Relaxed surfaces of NdNiAl (P-62m)

Miller indices refer to the conventional cell with roughly a = 7.0 Å, c = 4.1 Å. A slab's termination, or an adsorbate's site, needn't be the most stable one. Unless it was free, the lattice is the bulk crystal's, which may come from another functional.

A (11-20) slab (9 Al, 9 Nd and 9 Ni atoms), relaxed in r2SCAN with the first 9 atoms held:
27
Lattice="4.0647 0 0 0 12.1531 0 0 0 24.9101" pbc="T T F"
Al 2.032 4.706 11.268
Al 2.032 7.447 11.268
Ni 2.032 2.026 12.059
Ni 0 6.077 12.059
Ni 2.032 10.128 12.059
Nd 0 0 12.619
Nd 0 3.523 13.534
Nd 0 8.63 13.534
Al 2.032 6.077 13.642
Al 2.032 1.345 7.957
Al 2.032 10.808 7.957
Ni 0 0 8.668
Ni 2.032 3.864 8.813
Ni 2.032 8.289 8.813
Nd 0 6.077 9.055
Nd 0 2.579 10.054
Nd 0 9.574 10.054
Al 2.032 0 10.287
Al 2.032 1.406 14.75
Al 2.032 10.747 14.75
Ni 0 0 15.47
Ni 2.032 3.973 15.547
Ni 2.032 8.18 15.547
Nd 0 6.077 16.037
Al 2.032 0 17.007
Nd 0 2.432 17.008
Nd 0 9.721 17.008

A (11-20) slab with H added as an adsorbate (18 Al, 1 H, 18 Nd and 18 Ni atoms), relaxed in r2SCAN with the first 36 atoms held:
55
Lattice="8.1295 0 0 0 12.1531 0 0 0 24.9101" pbc="T T F"
Al 2.032 1.345 6.707
Al 6.097 1.345 6.707
Al 2.032 10.808 6.707
Al 6.097 10.808 6.707
Ni 0 0 7.418
Ni 4.065 0 7.418
Ni 2.032 3.864 7.563
Ni 6.097 3.864 7.563
Ni 2.032 8.289 7.563
Ni 6.097 8.289 7.563
Nd 0 6.077 7.805
Nd 4.065 6.077 7.805
Nd 0 2.579 8.804
Nd 4.065 2.579 8.804
Nd 0 9.574 8.804
Nd 4.065 9.574 8.804
Al 2.032 0 9.037
Al 6.097 0 9.037
Al 2.032 4.706 10.018
Al 6.097 4.706 10.018
Al 2.032 7.447 10.018
Al 6.097 7.447 10.018
Ni 2.032 2.026 10.809
Ni 6.097 2.026 10.809
Ni 0 6.077 10.809
Ni 4.065 6.077 10.809
Ni 2.032 10.128 10.809
Ni 6.097 10.128 10.809
Nd 0 0 11.369
Nd 4.065 0 11.369
Nd 0 3.523 12.284
Nd 4.065 3.523 12.284
Nd 0 8.63 12.284
Nd 4.065 8.63 12.284
Al 2.032 6.077 12.392
Al 6.097 6.077 12.392
Al 2.032 1.42 13.511
Al 6.097 1.432 13.498
Al 2.032 10.764 13.507
Al 6.097 10.762 13.503
Ni 4.068 0.037 14.224
Ni 8.126 0.037 14.224
Ni 2.032 3.98 14.297
Ni 2.032 8.213 14.287
Ni 6.097 8.18 14.291
Ni 6.097 4.011 14.396
Nd 4.081 6.08 14.801
Nd 8.113 6.08 14.801
Al 2.032 0.017 15.764
Al 6.097 0.011 15.762
Nd 4.082 2.444 15.764
Nd 8.112 2.444 15.764
Nd -0.001 9.74 15.758
Nd 4.065 9.74 15.758
H 6.097 4.364 15.957

A (11-20) slab with H added as an adsorbate (18 Al, 1 H, 18 Nd and 18 Ni atoms), relaxed in r2SCAN with the first 36 atoms held:
55
Lattice="8.1295 0 0 0 12.1531 0 0 0 24.9101" pbc="T T F"
Al 2.032 0 6.653
Al 6.097 0 6.653
Nd 0 2.432 6.652
Nd 4.065 2.432 6.652
Nd 0 9.721 6.652
Nd 4.065 9.721 6.652
Nd 0 6.077 7.623
Nd 4.065 6.077 7.623
Ni 2.032 3.973 8.114
Ni 6.097 3.973 8.114
Ni 2.032 8.18 8.114
Ni 6.097 8.18 8.114
Ni 0 0 8.19
Ni 4.065 0 8.19
Al 2.032 1.406 8.91
Al 6.097 1.406 8.91
Al 2.032 10.747 8.91
Al 6.097 10.747 8.91
Al 2.032 6.077 10.018
Al 6.097 6.077 10.018
Nd 0 3.523 10.126
Nd 4.065 3.523 10.126
Nd 0 8.63 10.126
Nd 4.065 8.63 10.126
Nd 0 0 11.041
Nd 4.065 0 11.041
Ni 2.032 2.026 11.601
Ni 6.097 2.026 11.601
Ni 0 6.077 11.601
Ni 4.065 6.077 11.601
Ni 2.032 10.128 11.601
Ni 6.097 10.128 11.601
Al 2.032 4.706 12.392
Al 6.097 4.706 12.392
Al 2.032 7.447 12.392
Al 6.097 7.447 12.392
Al 2.032 0.003 13.359
Al 6.097 0.011 13.365
Nd 0.019 2.596 13.603
Nd 4.046 2.596 13.603
Nd 0.002 9.568 13.601
Nd 4.063 9.568 13.601
Nd 0.048 6.058 14.641
Nd 4.017 6.058 14.641
Ni 6.097 3.851 14.849
Ni 2.032 8.34 14.882
Ni 6.097 8.322 14.867
Ni 0.003 0.012 14.975
Ni 4.061 0.012 14.975
Ni 2.032 3.935 15.01
Al 2.032 1.414 15.672
Al 6.097 1.363 15.688
Al 2.032 10.85 15.693
Al 6.097 10.822 15.692
H 2.032 5.331 15.844

A (11-20) slab (6 Al, 6 Nd and 6 Ni atoms), relaxed in RPBE with the first 9 atoms held:
18
Lattice="4.109 0 0 0 12.3584 0 0 0 21.5201" pbc="T T F"
Nd 0 6.179 9.15
Nd 0 2.588 10.065
Nd 0 9.771 10.065
Al 2.055 0 10.193
Al 2.055 4.775 11.328
Al 2.055 7.584 11.328
Ni 2.055 2.06 12.138
Ni 0 6.179 12.138
Ni 2.055 10.299 12.138
Al 2.055 1.396 7.879
Al 2.055 10.962 7.879
Ni 0 0 8.579
Ni 2.055 3.946 8.795
Ni 2.055 8.413 8.795
Nd 0 0 12.692
Nd 0 3.711 13.611
Nd 0 8.647 13.611
Al 2.055 6.179 13.676

A (11-20) slab (6 Al, 6 Nd and 6 Ni atoms), relaxed in RPBE with the first 9 atoms held:
18
Lattice="4.109 0 0 0 12.3584 0 0 0 21.5201" pbc="T T F"
Al 2.055 1.396 6.629
Al 2.055 10.962 6.629
Ni 0 0 7.329
Ni 2.055 3.946 7.545
Ni 2.055 8.413 7.545
Nd 0 6.179 7.9
Nd 0 2.588 8.815
Nd 0 9.771 8.815
Al 2.055 0 8.943
Al 2.055 4.746 9.996
Al 2.055 7.612 9.996
Ni 0 6.179 10.706
Ni 2.055 2.112 10.827
Ni 2.055 10.247 10.827
Nd 0 0 11.415
Nd 0 3.741 12.299
Al 2.055 6.179 12.313
Nd 0 8.618 12.299

A (11-20) slab (6 Al, 6 Nd and 6 Ni atoms), relaxed in RPBE with the first 9 atoms held:
18
Lattice="4.109 0 0 0 12.3584 0 0 0 21.5201" pbc="T T F"
Al 2.055 6.179 6.594
Nd 0 3.711 6.659
Nd 0 8.647 6.659
Nd 0 0 7.578
Ni 2.055 2.06 8.132
Ni 0 6.179 8.132
Ni 2.055 10.299 8.132
Al 2.055 4.775 8.943
Al 2.055 7.584 8.943
Al 2.055 0 9.874
Nd 0 2.595 10.132
Nd 0 9.763 10.132
Nd 0 6.179 11.123
Ni 2.055 3.926 11.436
Ni 2.055 8.432 11.436
Ni 0 0 11.536
Al 2.055 1.368 12.264
Al 2.055 10.99 12.264

A (11-20) slab with H added as an adsorbate (12 Al, 1 H, 12 Nd and 12 Ni atoms), relaxed in RPBE with the first 18 atoms held:
37
Lattice="8.218 0 0 0 12.3584 0 0 0 21.5201" pbc="T T F"
Al 2.055 1.396 6.629
Al 6.164 1.396 6.629
Al 2.055 10.962 6.629
Al 6.164 10.962 6.629
Ni 0 0 7.329
Ni 4.109 0 7.329
Ni 2.055 3.946 7.545
Ni 6.164 3.946 7.545
Ni 2.055 8.413 7.545
Ni 6.164 8.413 7.545
Nd 0 6.179 7.9
Nd 4.109 6.179 7.9
Nd 0 2.588 8.815
Nd 4.109 2.588 8.815
Nd 0 9.771 8.815
Nd 4.109 9.771 8.815
Al 2.055 0 8.943
Al 6.164 0 8.943
Al 2.055 4.76 9.995
Al 6.164 4.759 9.999
Al 2.055 7.629 9.996
Al 6.164 7.621 10.005
Ni 0.003 6.196 10.707
Ni 4.106 6.196 10.707
Ni 2.055 2.114 10.815
Ni 6.164 2.142 10.824
Ni 6.164 10.261 10.813
Ni 2.055 10.273 10.935
Nd 0.002 12.357 11.414
Nd 4.107 12.357 11.414
Nd 0 3.752 12.3
Nd 4.109 3.752 12.3
Al 2.055 6.185 12.319
Al 6.164 6.196 12.317
Nd 0.022 8.626 12.295
Nd 4.087 8.626 12.295
H 2.055 10.581 12.529

A (11-20) slab with H added as an adsorbate (12 Al, 1 H, 12 Nd and 12 Ni atoms), relaxed in RPBE with the first 18 atoms held:
37
Lattice="8.218 0 0 0 12.3584 0 0 0 21.5201" pbc="T T F"
Al 2.055 6.179 6.594
Al 6.164 6.179 6.594
Nd 0 3.711 6.659
Nd 4.109 3.711 6.659
Nd 0 8.647 6.659
Nd 4.109 8.647 6.659
Nd 0 0 7.578
Nd 4.109 0 7.578
Ni 2.055 2.06 8.132
Ni 6.164 2.06 8.132
Ni 0 6.179 8.132
Ni 4.109 6.179 8.132
Ni 2.055 10.299 8.132
Ni 6.164 10.299 8.132
Al 2.055 4.775 8.943
Al 6.164 4.775 8.943
Al 2.055 7.584 8.943
Al 6.164 7.584 8.943
Al 2.055 0.002 9.864
Al 6.164 0.011 9.868
Nd 0.017 2.605 10.127
Nd 4.092 2.605 10.127
Nd 4.111 9.759 10.132
Nd 8.216 9.759 10.132
Nd 0.061 6.157 11.161
Nd 4.048 6.157 11.161
Ni 6.164 3.906 11.435
Ni 0.004 0.013 11.524
Ni 4.105 0.013 11.524
Ni 2.055 8.496 11.469
Ni 6.164 8.464 11.455
Ni 2.055 3.996 11.587
Al 2.055 1.439 12.235
Al 6.164 1.386 12.251
Al 2.055 11.034 12.257
Al 6.164 11.005 12.256
H 2.055 5.442 12.399

A (11-20) slab with H added as an adsorbate (12 Al, 1 H, 12 Nd and 12 Ni atoms), relaxed in RPBE with the first 18 atoms held:
37
Lattice="8.218 0 0 0 12.3584 0 0 0 21.5201" pbc="T T F"
Al 2.055 1.396 6.629
Al 6.164 1.396 6.629
Al 2.055 10.962 6.629
Al 6.164 10.962 6.629
Ni 0 0 7.329
Ni 4.109 0 7.329
Ni 2.055 3.946 7.545
Ni 6.164 3.946 7.545
Ni 2.055 8.413 7.545
Ni 6.164 8.413 7.545
Nd 0 6.179 7.9
Nd 4.109 6.179 7.9
Nd 0 2.588 8.815
Nd 4.109 2.588 8.815
Nd 0 9.771 8.815
Nd 4.109 9.771 8.815
Al 2.055 0 8.943
Al 6.164 0 8.943
Al 2.055 4.755 10.002
Al 6.164 4.758 9.979
Al 2.055 7.601 10.004
Al 6.164 7.611 9.972
Ni 4.133 6.171 10.745
Ni 8.194 6.171 10.745
Ni 2.055 2.054 10.803
Ni 6.164 2.084 10.792
Ni 2.055 10.228 10.825
Ni 6.164 10.213 10.831
Nd 0.004 0.001 11.421
Nd 4.105 0.001 11.421
Nd 4.118 3.752 12.314
Nd 8.209 3.752 12.314
Al 2.055 6.182 12.337
Al 6.164 6.206 12.331
Nd 0.007 8.608 12.316
Nd 4.102 8.608 12.316
H 6.164 4.693 13.298

A (11-21) slab (9 Al, 9 Nd and 9 Ni atoms), relaxed in RPBE with the first 9 atoms held:
27
Lattice="8.2337 0 0 -1.041 8.1677 0 0 0 22.3771" pbc="T T F"
Al 3.414 3.877 10.454
Ni 5.142 5.839 10.576
Nd 1.295 1.47 11.014
Al 6.506 0.163 11.311
Al -0.661 6.474 11.311
Nd 6.437 3.394 11.704
Nd 2.553 6.814 11.704
Ni 4.117 1.558 11.923
Ni 1.025 4.281 11.923
Al 1.415 1.607 7.959
Ni 3.058 3.473 8.151
Nd 6.515 7.398 8.431
Al 5.489 4.149 8.599
Al 3.422 5.969 8.599
Nd 4.49 1.101 8.967
Nd 0.525 4.593 8.967
Ni 7.277 2.006 9.112
Ni 1.07 7.472 9.112
Ni 0.003 0.004 13.193
Al 5.406 6.139 13.225
Nd 3.316 3.765 13.635
Al 2.392 0.554 13.967
Al 0.247 2.443 13.967
Nd 5.677 0.826 14.371
Ni 6.29 3.793 14.35
Nd 0.102 5.736 14.371
Ni 2.967 6.719 14.35

A (11-21) slab (9 Al, 9 Nd and 9 Ni atoms), relaxed in RPBE with the first 12 atoms held:
27
Lattice="8.2337 0 0 -1.041 8.1677 0 0 0 22.3771" pbc="T T F"
Al 1.415 1.607 6.709
Ni 3.058 3.473 6.901
Nd 6.515 7.398 7.181
Al 5.489 4.149 7.349
Al 3.422 5.969 7.349
Nd 4.49 1.101 7.717
Nd 0.525 4.593 7.717
Ni 7.277 2.006 7.862
Ni 1.07 7.472 7.862
Al 3.414 3.877 9.204
Ni 5.142 5.839 9.326
Nd 1.295 1.47 9.764
Al 6.473 0.14 10.068
Al -0.679 6.439 10.068
Nd 6.381 3.358 10.349
Nd 2.525 6.754 10.349
Ni 4.134 1.495 10.737
Ni 0.961 4.29 10.737
Al 5.377 6.106 11.949
Ni 7.182 8.155 11.929
Nd 3.3 3.747 12.391
Al 2.397 0.507 12.66
Al 0.2 2.442 12.66
Ni 6.262 3.772 13.028
Ni 2.95 6.688 13.028
Nd 5.672 0.795 13.126
Nd 0.072 5.727 13.126

A (11-21) slab (9 Al, 9 Nd and 9 Ni atoms), relaxed in RPBE with the first 15 atoms held:
27
Lattice="8.2337 0 0 -1.041 8.1677 0 0 0 22.3771" pbc="T T F"
Nd 5.677 0.826 6.756
Ni 6.29 3.793 6.777
Nd 0.102 5.736 6.756
Ni 2.967 6.719 6.777
Al 2.392 0.554 7.16
Al 0.247 2.443 7.16
Nd 3.316 3.765 7.492
Ni 0.003 0.004 7.934
Al 5.406 6.139 7.902
Ni 4.117 1.558 9.204
Ni 1.025 4.281 9.204
Nd 6.437 3.394 9.423
Nd 2.553 6.814 9.423
Al 6.506 0.163 9.816
Al -0.661 6.474 9.816
Nd 1.314 1.493 10.103
Al 3.422 3.886 10.546
Ni 5.193 5.897 10.585
Ni 7.281 2.018 12.015
Ni 1.081 7.477 12.015
Nd 4.498 1.105 12.15
Nd 0.528 4.602 12.15
Al 5.48 4.151 12.498
Al 3.425 5.961 12.498
Nd 6.531 7.416 12.698
Ni 3.057 3.471 12.872
Al 1.423 1.616 13.149

A (11-21) slab with H added as an adsorbate (9 Al, 1 H, 9 Nd and 9 Ni atoms), relaxed in RPBE with the first 12 atoms held:
28
Lattice="8.2337 0 0 -1.041 8.1677 0 0 0 22.3771" pbc="T T F"
Al 1.415 1.607 6.709
Ni 3.058 3.473 6.901
Nd 6.515 7.398 7.181
Al 5.489 4.149 7.349
Al 3.422 5.969 7.349
Nd 4.49 1.101 7.717
Nd 0.525 4.593 7.717
Ni 7.277 2.006 7.862
Ni 1.07 7.472 7.862
Al 3.414 3.877 9.204
Ni 5.142 5.839 9.326
Nd 1.295 1.47 9.764
Al 6.465 0.143 10.08
Al -0.681 6.447 10.072
Nd 6.394 3.373 10.355
Nd 2.529 6.739 10.353
Ni 4.127 1.49 10.731
Ni 0.976 4.287 10.679
Ni 7.171 8.148 11.938
Al 5.383 6.087 11.952
Nd 3.309 3.721 12.469
Al 2.364 0.468 12.639
Al 0.171 2.436 12.637
Ni 2.937 6.655 13.019
Ni 6.139 3.709 13.129
Nd 0.027 5.665 13.126
Nd 5.631 0.818 13.159
H 5.019 2.994 14.11

A (11-21) slab with H added as an adsorbate (9 Al, 1 H, 9 Nd and 9 Ni atoms), relaxed in RPBE with the first 15 atoms held:
28
Lattice="8.2337 0 0 -1.041 8.1677 0 0 0 22.3771" pbc="T T F"
Nd 5.677 0.826 6.756
Ni 6.29 3.793 6.777
Nd 0.102 5.736 6.756
Ni 2.967 6.719 6.777
Al 2.392 0.554 7.16
Al 0.247 2.443 7.16
Nd 3.316 3.765 7.492
Ni 0.003 0.004 7.934
Al 5.406 6.139 7.902
Ni 4.117 1.558 9.204
Ni 1.025 4.281 9.204
Nd 6.437 3.394 9.423
Nd 2.553 6.814 9.423
Al 6.506 0.163 9.816
Al -0.661 6.474 9.816
Nd 1.321 1.491 10.091
Al 3.438 3.867 10.551
Ni 5.18 5.895 10.586
Ni 7.306 2.035 11.98
Ni 1.122 7.499 11.968
Nd 0.559 4.636 12.127
Nd 4.489 1.102 12.189
Al 5.486 4.174 12.467
Al 3.434 6.064 12.537
Nd 6.514 7.451 12.724
Ni 3.082 3.544 12.887
Al 1.431 1.665 13.129
H 4.222 7.384 13.492

A (11-21) slab with H added as an adsorbate (9 Al, 1 H, 9 Nd and 9 Ni atoms), relaxed in RPBE with the first 15 atoms held:
28
Lattice="8.2337 0 0 -1.041 8.1677 0 0 0 22.3771" pbc="T T F"
Nd 5.677 0.826 6.756
Ni 6.29 3.793 6.777
Nd 0.102 5.736 6.756
Ni 2.967 6.719 6.777
Al 2.392 0.554 7.16
Al 0.247 2.443 7.16
Nd 3.316 3.765 7.492
Ni 0.003 0.004 7.934
Al 5.406 6.139 7.902
Ni 4.117 1.558 9.204
Ni 1.025 4.281 9.204
Nd 6.437 3.394 9.423
Nd 2.553 6.814 9.423
Al 6.506 0.163 9.816
Al -0.661 6.474 9.816
Nd 1.299 1.496 10.108
Al 3.409 3.872 10.54
Ni 5.191 5.892 10.591
Ni 1.1 7.436 12.015
Nd 0.511 4.557 12.12
Nd 4.459 1.11 12.189
Ni 7.228 1.992 12.216
Al 5.452 4.137 12.484
Al 3.391 5.94 12.48
Nd 6.52 7.356 12.736
Ni 3.015 3.457 12.868
Al 1.398 1.589 13.152
H 6.491 1.15 13.434

A (11-20) slab (9 Al, 9 Nd and 9 Ni atoms), relaxed in RPBE with the first 14 atoms held:
27
Lattice="4.109 0 0 0 12.3584 0 0 0 25.0877" pbc="T T F"
Al 2.055 1.377 6.72
Al 2.055 10.982 6.72
Ni 0 0 7.424
Ni 2.055 3.942 7.547
Ni 2.055 8.416 7.547
Nd 0 6.179 7.86
Nd 0 2.615 8.846
Nd 0 9.744 8.846
Al 2.055 0 9.098
Al 2.055 4.775 10.078
Al 2.055 7.584 10.078
Ni 2.055 2.06 10.888
Ni 0 6.179 10.888
Ni 2.055 10.299 10.888
Nd 0 0 11.523
Nd 0 3.621 12.421
Nd 0 8.737 12.421
Al 2.055 6.179 12.557
Al 2.055 1.451 13.646
Al 2.055 10.908 13.646
Ni 0 0 14.386
Ni 2.055 4.052 14.478
Ni 2.055 8.307 14.478
Nd 0 6.179 14.999
Al 2.055 0 15.943
Nd 0 2.452 15.943
Nd 0 9.907 15.943

A (11-20) slab (9 Al, 9 Nd and 9 Ni atoms), relaxed in RPBE with the first 13 atoms held:
27
Lattice="4.109 0 0 0 12.3584 0 0 0 25.0877" pbc="T T F"
Al 2.055 0 6.674
Nd 0 2.45 6.679
Nd 0 9.908 6.679
Nd 0 6.179 7.642
Ni 2.055 4.044 8.143
Ni 2.055 8.314 8.143
Ni 0 0 8.24
Al 2.055 1.442 8.974
Al 2.055 10.917 8.974
Al 2.055 6.179 10.078
Nd 0 3.591 10.205
Nd 0 8.767 10.205
Nd 0 0 11.12
Ni 2.055 2.07 11.718
Ni 2.055 10.289 11.718
Ni 0 6.179 11.775
Al 2.055 4.797 12.59
Al 2.055 7.562 12.59
Al 2.055 0 13.5
Nd 0 2.617 13.759
Nd 0 9.742 13.759
Nd 0 6.179 14.802
Ni 2.055 3.93 15.085
Ni 2.055 8.428 15.085
Ni 0 0 15.176
Al 2.055 1.374 15.884
Al 2.055 10.985 15.884

A (11-20) slab with H added as an adsorbate (18 Al, 1 H, 18 Nd and 18 Ni atoms), relaxed in RPBE with the first 28 atoms held:
55
Lattice="8.218 0 0 0 12.3584 0 0 0 25.0877" pbc="T T F"
Al 2.055 1.377 6.72
Al 6.164 1.377 6.72
Al 2.055 10.982 6.72
Al 6.164 10.982 6.72
Ni 0 0 7.424
Ni 4.109 0 7.424
Ni 2.055 3.942 7.547
Ni 6.164 3.942 7.547
Ni 2.055 8.416 7.547
Ni 6.164 8.416 7.547
Nd 0 6.179 7.86
Nd 4.109 6.179 7.86
Nd 0 2.615 8.846
Nd 4.109 2.615 8.846
Nd 0 9.744 8.846
Nd 4.109 9.744 8.846
Al 2.055 0 9.098
Al 6.164 0 9.098
Al 2.055 4.775 10.078
Al 6.164 4.775 10.078
Al 2.055 7.584 10.078
Al 6.164 7.584 10.078
Ni 2.055 2.06 10.888
Ni 6.164 2.06 10.888
Ni 0 6.179 10.888
Ni 4.109 6.179 10.888
Ni 2.055 10.299 10.888
Ni 6.164 10.299 10.888
Nd 0.003 0.005 11.527
Nd 4.106 0.005 11.527
Nd 0.002 3.623 12.411
Nd 4.107 3.623 12.411
Nd 0 8.737 12.425
Nd 4.109 8.737 12.425
Al 2.055 6.172 12.576
Al 6.164 6.176 12.57
Al 2.055 1.481 13.641
Al 2.055 10.92 13.65
Al 6.164 1.47 13.655
Al 6.164 10.925 13.654
Ni 0.004 0.04 14.392
Ni 4.105 0.04 14.392
Ni 6.164 4.059 14.479
Ni 2.055 8.31 14.482
Ni 6.164 8.334 14.478
Ni 2.055 4.099 14.577
Nd 0.007 6.188 15.02
Nd 4.102 6.188 15.02
Al 2.055 0.012 15.942
Al 6.164 0.019 15.945
Nd 0.023 2.474 15.943
Nd 4.086 2.474 15.943
Nd 0.002 9.923 15.945
Nd 4.107 9.923 15.945
H 2.055 4.32 16.192

A (11-20) slab with H added as an adsorbate (18 Al, 1 H, 18 Nd and 18 Ni atoms), relaxed in RPBE with the first 26 atoms held:
55
Lattice="8.218 0 0 0 12.3584 0 0 0 25.0877" pbc="T T F"
Al 2.055 0 6.674
Al 6.164 0 6.674
Nd 0 2.45 6.679
Nd 4.109 2.45 6.679
Nd 0 9.908 6.679
Nd 4.109 9.908 6.679
Nd 0 6.179 7.642
Nd 4.109 6.179 7.642
Ni 2.055 4.044 8.143
Ni 6.164 4.044 8.143
Ni 2.055 8.314 8.143
Ni 6.164 8.314 8.143
Ni 0 0 8.24
Ni 4.109 0 8.24
Al 2.055 1.442 8.974
Al 6.164 1.442 8.974
Al 2.055 10.917 8.974
Al 6.164 10.917 8.974
Al 2.055 6.179 10.078
Al 6.164 6.179 10.078
Nd 0 3.591 10.205
Nd 4.109 3.591 10.205
Nd 0 8.767 10.205
Nd 4.109 8.767 10.205
Nd 0 0 11.12
Nd 4.109 0 11.12
Ni 2.055 2.055 11.686
Ni 6.164 2.078 11.716
Ni 2.055 10.284 11.714
Ni 6.164 10.291 11.711
Ni 4.118 6.183 11.77
Ni 8.21 6.183 11.77
Al 2.055 4.801 12.585
Al 6.164 4.804 12.609
Al 2.055 7.559 12.595
Al 6.164 7.557 12.606
Al 2.055 0.001 13.485
Al 6.164 0.013 13.491
Nd 0.021 2.63 13.75
Nd 4.088 2.63 13.75
Nd 4.112 9.738 13.756
Nd 8.215 9.738 13.756
Nd 0.058 6.159 14.847
Nd 4.051 6.159 14.847
Ni 6.164 3.92 15.088
Ni 2.055 8.484 15.113
Ni 6.164 8.46 15.112
Ni 0.003 0.016 15.156
Ni 4.106 0.016 15.156
Ni 2.055 4 15.231
Al 2.055 1.444 15.849
Al 6.164 1.394 15.863
Al 2.055 11.03 15.869
Al 6.164 11.003 15.872
H 2.055 5.433 16.061

A (11-20) slab with H added as an adsorbate (18 Al, 1 H, 18 Nd and 18 Ni atoms), relaxed in RPBE with the first 28 atoms held:
55
Lattice="8.218 0 0 0 12.3584 0 0 0 25.0877" pbc="T T F"
Al 2.055 1.377 6.72
Al 6.164 1.377 6.72
Al 2.055 10.982 6.72
Al 6.164 10.982 6.72
Ni 0 0 7.424
Ni 4.109 0 7.424
Ni 2.055 3.942 7.547
Ni 6.164 3.942 7.547
Ni 2.055 8.416 7.547
Ni 6.164 8.416 7.547
Nd 0 6.179 7.86
Nd 4.109 6.179 7.86
Nd 0 2.615 8.846
Nd 4.109 2.615 8.846
Nd 0 9.744 8.846
Nd 4.109 9.744 8.846
Al 2.055 0 9.098
Al 6.164 0 9.098
Al 2.055 4.775 10.078
Al 6.164 4.775 10.078
Al 2.055 7.584 10.078
Al 6.164 7.584 10.078
Ni 2.055 2.06 10.888
Ni 6.164 2.06 10.888
Ni 0 6.179 10.888
Ni 4.109 6.179 10.888
Ni 2.055 10.299 10.888
Ni 6.164 10.299 10.888
Nd 4.11 0.003 11.526
Nd 8.216 0.003 11.526
Nd 0.001 3.613 12.419
Nd 4.11 3.612 12.42
Nd 4.114 8.742 12.417
Nd 8.214 8.742 12.419
Al 2.058 6.18 12.557
Al 6.166 6.179 12.551
Al 2.053 1.454 13.616
Al 2.053 10.914 13.636
Al 6.164 1.438 13.666
Al 6.162 10.917 13.667
Ni 2.055 8.29 14.444
Ni 0.018 12.352 14.429
Ni 4.088 12.355 14.43
Ni 2.055 4.03 14.464
Ni 6.166 4.039 14.48
Ni 6.164 8.254 14.451
Nd 0.013 6.177 14.992
Nd 4.116 6.177 14.993
Al 2.051 0.03 15.957
Al 6.163 0.006 15.983
Nd 4.115 2.455 15.956
Nd 8.207 2.455 15.957
Nd 0.016 9.91 15.955
Nd 4.089 9.913 15.956
H 2.052 10.873 16.938

A (11-20) slab with O added as an adsorbate (18 Al, 18 Nd, 18 Ni and 1 O atoms), relaxed in RPBE with the first 28 atoms held:
55
Lattice="8.218 0 0 0 12.3584 0 0 0 25.0877" pbc="T T F"
Al 2.055 1.377 6.72
Al 6.164 1.377 6.72
Al 2.055 10.982 6.72
Al 6.164 10.982 6.72
Ni 0 0 7.424
Ni 4.109 0 7.424
Ni 2.055 3.942 7.547
Ni 6.164 3.942 7.547
Ni 2.055 8.416 7.547
Ni 6.164 8.416 7.547
Nd 0 6.179 7.86
Nd 4.109 6.179 7.86
Nd 0 2.615 8.846
Nd 4.109 2.615 8.846
Nd 0 9.744 8.846
Nd 4.109 9.744 8.846
Al 2.055 0 9.098
Al 6.164 0 9.098
Al 2.055 4.775 10.078
Al 6.164 4.775 10.078
Al 2.055 7.584 10.078
Al 6.164 7.584 10.078
Ni 2.055 2.06 10.888
Ni 6.164 2.06 10.888
Ni 0 6.179 10.888
Ni 4.109 6.179 10.888
Ni 2.055 10.299 10.888
Ni 6.164 10.299 10.888
Nd 4.115 0.003 11.534
Nd 8.212 0.003 11.534
Nd 0.009 3.609 12.414
Nd 4.1 3.609 12.414
Nd 4.119 8.747 12.428
Nd 8.208 8.746 12.428
Al 6.164 6.172 12.542
Al 2.055 6.183 12.551
Al 2.054 1.447 13.644
Al 2.054 10.92 13.589
Al 6.163 1.446 13.663
Al 6.163 10.906 13.701
Ni 6.163 8.234 14.423
Ni 2.055 8.255 14.37
Ni 0.024 12.344 14.447
Ni 4.083 12.344 14.448
Ni 2.055 4.037 14.463
Ni 6.164 4.056 14.456
Nd 0.002 6.18 14.973
Nd 4.111 6.18 14.973
Nd 4.13 2.473 15.95
Al 2.053 0.032 16.001
Al 6.163 0.015 15.974
Nd 8.196 2.473 15.95
Nd 0.121 9.962 16.052
Nd 3.987 9.962 16.053
O 2.053 10.827 16.983

A (11-20) slab (9 Al, 9 Nd and 9 Ni atoms), relaxed in r2SCAN with the first 14 atoms held:
27
Lattice="4.0647 0 0 0 12.1531 0 0 0 24.9101" pbc="T T F"
Al 2.032 1.345 6.707
Al 2.032 10.808 6.707
Ni 0 0 7.418
Ni 2.032 3.864 7.563
Ni 2.032 8.289 7.563
Nd 0 6.077 7.805
Nd 0 2.579 8.804
Nd 0 9.574 8.804
Al 2.032 0 9.037
Al 2.032 4.706 10.018
Al 2.032 7.447 10.018
Ni 2.032 2.026 10.809
Ni 0 6.077 10.809
Ni 2.032 10.128 10.809
Nd 0 0 11.424
Nd 0 3.552 12.32
Nd 0 8.601 12.32
Al 2.032 6.077 12.432
Al 2.032 1.415 13.532
Al 2.032 10.738 13.532
Ni 0 0 14.255
Ni 2.032 3.981 14.33
Ni 2.032 8.172 14.33
Nd 0 6.077 14.838
Al 2.032 0 15.783
Nd 0 2.432 15.793
Nd 0 9.721 15.793

A (11-20) slab (9 Al, 9 Nd and 9 Ni atoms), relaxed in r2SCAN with the first 13 atoms held:
27
Lattice="4.0647 0 0 0 12.1531 0 0 0 24.9101" pbc="T T F"
Al 2.032 0 6.653
Nd 0 2.432 6.652
Nd 0 9.721 6.652
Nd 0 6.077 7.623
Ni 2.032 3.973 8.114
Ni 2.032 8.18 8.114
Ni 0 0 8.19
Al 2.032 1.406 8.91
Al 2.032 10.747 8.91
Al 2.032 6.077 10.018
Nd 0 3.523 10.126
Nd 0 8.63 10.126
Nd 0 0 11.041
Ni 2.032 2.038 11.615
Ni 2.032 10.115 11.615
Ni 0 6.077 11.662
Al 2.032 4.729 12.467
Al 2.032 7.424 12.467
Al 2.032 0 13.382
Nd 0 2.582 13.619
Nd 0 9.571 13.619
Nd 0 6.077 14.674
Ni 2.032 3.852 14.888
Ni 2.032 8.301 14.888
Ni 0 0 15.001
Al 2.032 1.343 15.717
Al 2.032 10.81 15.717
